Relaxed crystal structures

Tm(OH)2Cl (P21/m), relaxed in PBE:
{"group": "P2_1/m", "cell": {"a": 6.287, "b": 3.538, "c": 6.635, "beta": 103.92}, "sites": [["Tm", "2e", 0.2239, 0.25, 0.3979], ["O", "2e", 0.0382, 0.25, 0.6574], ["O", "2e", 0.6055, 0.25, 0.4074], ["H", "2e", 0.1188, 0.25, 0.803], ["H", "2e", 0.6252, 0.25, 0.2658], ["Cl", "2e", 0.7256, 0.25, 0.9179]]}

CsH4BO4 (I-4), relaxed in PBE:
{"group": "I-4", "cell": {"a": 7.708, "c": 4.042}, "sites": [["B", "2a", 0, 0, 0], ["Cs", "2c", 0, 0.5, 0.25], ["O", "8g", 0.1598, 0.0044, 0.2085], ["H", "8g", 0.1407, 0.0908, 0.3822]]}

CsH4BO4 (I-4), relaxed in PBE:
{"group": "I-4", "cell": {"a": 5.897, "c": 7.555}, "sites": [["B", "2a", 0, 0, 0], ["Cs", "2b", 0, 0, 0.5], ["O", "8g", 0.203, -0.06, 0.1082], ["H", "8g", 0.2694, 0.0779, 0.1557]]}

Mg2(OH)3Br (P21/m), relaxed in PBE:
{"group": "P2_1/m", "cell": {"a": 6.134, "b": 6.531, "c": 5.707, "beta": 91.1}, "sites": [["Mg", "2a", 0, 0, 0], ["Mg", "2e", -0.0017, 0.25, 0.5287], ["Br", "2e", 0.3365, 0.25, 0.1789], ["O", "2e", 0.1508, 0.75, 0.1468], ["O", "4f", 0.1452, -0.0157, 0.6763], ["H", "2e", 0.3067, 0.75, 0.1205], ["H", "4f", 0.302, 0.9672, 0.6947]]}

LiBr·H2O (Pmma), relaxed in PBE:
{"group": "Pmma", "cell": {"a": 6.163, "b": 4.106, "c": 5.243}, "sites": [["Li", "2a", 0, 0, 0], ["O", "2e", 0.25, 0, 0.2564], ["Br", "2f", 0.25, 0.5, 0.7542], ["H", "4k", 0.25, 0.1869, 0.3753]]}

Ba(OH)2·H2O (Pmc21), relaxed in PBE:
{"group": "Pmc2_1", "cell": {"a": 3.92, "b": 6.421, "c": 7.064}, "sites": [["Ba", "2a", 0, 0.3597, 0], ["O", "2b", 0.5, 0.5629, 0.7842], ["O", "2b", 0.5, 0.0391, 0.9878], ["O", "2a", 0, 0.2055, 0.6177], ["H", "2b", 0.5, 0.6945, 0.8531], ["H", "2b", 0.5, 0.0174, 0.8514], ["H", "4c", 0.2007, 0.1216, 0.5695]]}

MgBr2·2H2O (C2/m), relaxed in PBE:
{"group": "C2/m", "cell": {"a": 8.788, "b": 8.767, "c": 3.957, "beta": 108.13}, "sites": [["Mg", "2a", 0, 0, 0], ["Br", "4i", 0.2272, 0, 0.6447], ["O", "4g", 0, 0.2324, 0], ["H", "8j", 0.0885, 0.2996, 0.1299]]}
